Relaxed point defects in BeHgTe2 (P-4m2)

Each is one defect in a periodic cell, named by the atoms that it adds and removes. Nearby atoms may have rearranged, and its site needn't be the most stable one. Unless it was free, the lattice is the bulk crystal's, which may come from another functional.

One interstitial H atom (Be12HHg12Te24, charge +1), loosely relaxed in r2SCAN+rVV10:
49
Lattice="-4.2381 -8.4761 -6.2483 4.2381 -8.4761 6.2483 -8.4761 4.2381 6.2483" pbc="T T T"
Hg -2.066 -6.344 -2.993
Hg -6.936 -6.338 -2.736
Te -2.087 -12.716 -1.348
Te -6.349 -8.565 -1.288
Te -2.112 -8.518 -1.31
Te -2.122 -4.182 -1.299
Te -6.355 -4.123 -1.271
Be -4.193 -12.682 -0.043
Be -4.21 -8.469 -0.001
Be -8.486 -4.219 0.007
Be -4.218 -4.247 0.01
Te 0.153 -14.836 1.13
Te -4.23 -10.593 1.27
Te 0.03 -10.601 1.251
Te -8.478 -6.362 1.254
Te -4.225 -6.359 1.269
Te -0.006 -6.362 1.264
Te -8.556 -2.101 1.293
Te -4.271 -2.129 1.294
Te 0.011 -2.12 1.258
H -1.467 -14.839 1.642
Hg -6.362 -10.589 3.08
Hg -2.094 -10.529 3.051
Hg -10.589 -6.365 3.075
Hg -2.109 -6.353 3.098
Hg 2.096 -6.36 3.09
Hg -6.361 -6.305 3.067
Hg -2.118 -2.167 3.055
Hg -6.41 -2.119 3.101
Te -6.311 -12.729 4.874
Te -6.306 -8.453 4.866
Te -2.091 -8.473 4.929
Te 2.138 -8.479 4.908
Te -6.345 -4.233 4.918
Te -2.088 -4.24 4.922
Te -6.349 -0.012 4.93
Be -8.415 -8.424 6.124
Be -4.223 -8.478 6.209
Be 0.036 -8.523 6.218
Be -8.452 -4.239 6.222
Be -4.215 -4.233 6.209
Be -8.463 -0.005 6.229
Be -4.235 -0.04 6.253
Te -4.232 -6.359 7.488
Te -0.005 -6.361 7.482
Te -4.251 -2.145 7.536
Hg -2.168 -6.405 9.334
Hg -6.334 -6.341 9.321
Be -4.186 -4.301 12.375

One interstitial H atom (Be12HHg12Te24, charge -1), loosely relaxed in r2SCAN+rVV10:
49
Lattice="-4.2381 -8.4761 -6.2483 4.2381 -8.4761 6.2483 -8.4761 4.2381 6.2483" pbc="T T T"
Hg -2.158 -10.657 -3.108
Hg -6.423 -6.368 -3.139
Hg -2.196 -6.23 -3.113
Te -2.158 -12.747 -1.279
Te -6.375 -8.486 -1.308
Te -2.144 -8.456 -1.345
Te -6.309 -4.251 -1.304
Te -2.112 -4.168 -1.281
Be -0.051 -12.703 0.009
Be -4.23 -8.481 -0.018
Be -0.06 -8.482 -0.019
Be -0.01 -4.266 0.004
Be -8.424 -4.249 -0.01
Be -4.211 -4.237 0.008
Be -11.728 -4.245 0.693
Te -0.048 -14.774 1.303
Te -4.302 -10.594 1.29
Te -0.071 -10.588 1.279
Te -8.499 -6.39 1.283
Te -4.275 -6.364 1.29
Te -0.038 -6.376 1.282
Te -0.022 -2.203 1.312
Te -8.518 -2.116 1.296
Te -4.29 -2.115 1.296
H -10.718 -4.24 1.581
Hg -6.453 -10.581 3.111
Hg -2.189 -10.609 3.124
Hg -6.405 -6.371 3.117
Hg -2.153 -6.353 3.119
Hg -6.414 -2.106 3.12
Hg -2.156 -2.114 3.1
Hg 1.977 -10.444 3.171
Hg 1.993 -6.47 3.195
Te -6.214 -12.723 4.877
Te -2.213 -8.47 4.935
Te -6.401 -4.244 4.935
Te -2.166 -4.237 4.949
Te -6.413 -8.48 4.956
Te -6.373 0 4.95
Te 2.065 -8.472 5.054
Be -0.076 -8.483 6.182
Be -4.293 -8.483 6.262
Be -4.283 -4.253 6.257
Be -0.036 -4.244 6.253
Be -4.245 -0.027 6.257
Te -0.07 -6.37 7.531
Te -4.35 -6.364 7.562
Te -4.339 -2.139 7.564
Hg -2.206 -6.373 9.342

One interstitial H atom (Be12HHg12Te24, atomic moments summing to 0.6 μB), loosely relaxed in r2SCAN+rVV10:
49
Lattice="-4.2381 -8.4761 -6.2483 4.2381 -8.4761 6.2483 -8.4761 4.2381 6.2483" pbc="T T T"
Hg -2.094 -6.326 -3.078
Hg -6.623 -6.323 -2.89
Te -2.129 -12.72 -1.353
Te -2.159 -8.487 -1.329
Te -2.159 -4.193 -1.315
Te -6.409 -8.534 -1.218
Te -6.398 -4.144 -1.207
Be -4.257 -8.484 0.005
Be -0.029 -8.487 -0.031
Be -8.512 -4.206 0.031
Be -4.249 -4.22 0.017
Be -0.03 -4.237 -0.026
Te 0.289 -14.849 0.991
Te -0.008 -10.625 1.241
Te -4.232 -10.623 1.261
Te -8.492 -6.351 1.278
Te -0.025 -6.364 1.254
Te -4.228 -6.349 1.262
Te -8.488 -2.085 1.306
Te -4.232 -2.099 1.291
Te -0.009 -2.111 1.261
H -1.136 -14.824 2.103
Hg -6.356 -10.605 3.077
Hg -2.12 -10.628 3.077
Hg -10.607 -6.358 3.09
Hg 2.084 -6.372 3.091
Hg -6.344 -6.299 3.063
Hg -2.119 -6.347 3.105
Hg -6.351 -2.105 3.109
Hg -2.113 -2.062 3.099
Te -6.312 -8.441 4.837
Te -6.316 -12.765 4.851
Te -2.12 -8.49 4.887
Te 2.114 -8.495 4.895
Te -6.382 -4.232 4.924
Te -2.136 -4.216 4.896
Te -6.382 0.007 4.937
Be -8.437 -8.444 6.101
Be -4.227 -8.478 6.198
Be -0.008 -8.498 6.19
Be -4.249 -4.25 6.209
Be -0.02 -4.247 6.19
Be -4.285 -0.034 6.28
Te -0.002 -6.378 7.426
Te -4.232 -6.371 7.493
Te -4.27 -2.159 7.544
Hg -2.07 -6.407 9.289
Hg -6.348 -6.348 9.299
Be -4.203 -4.305 12.357
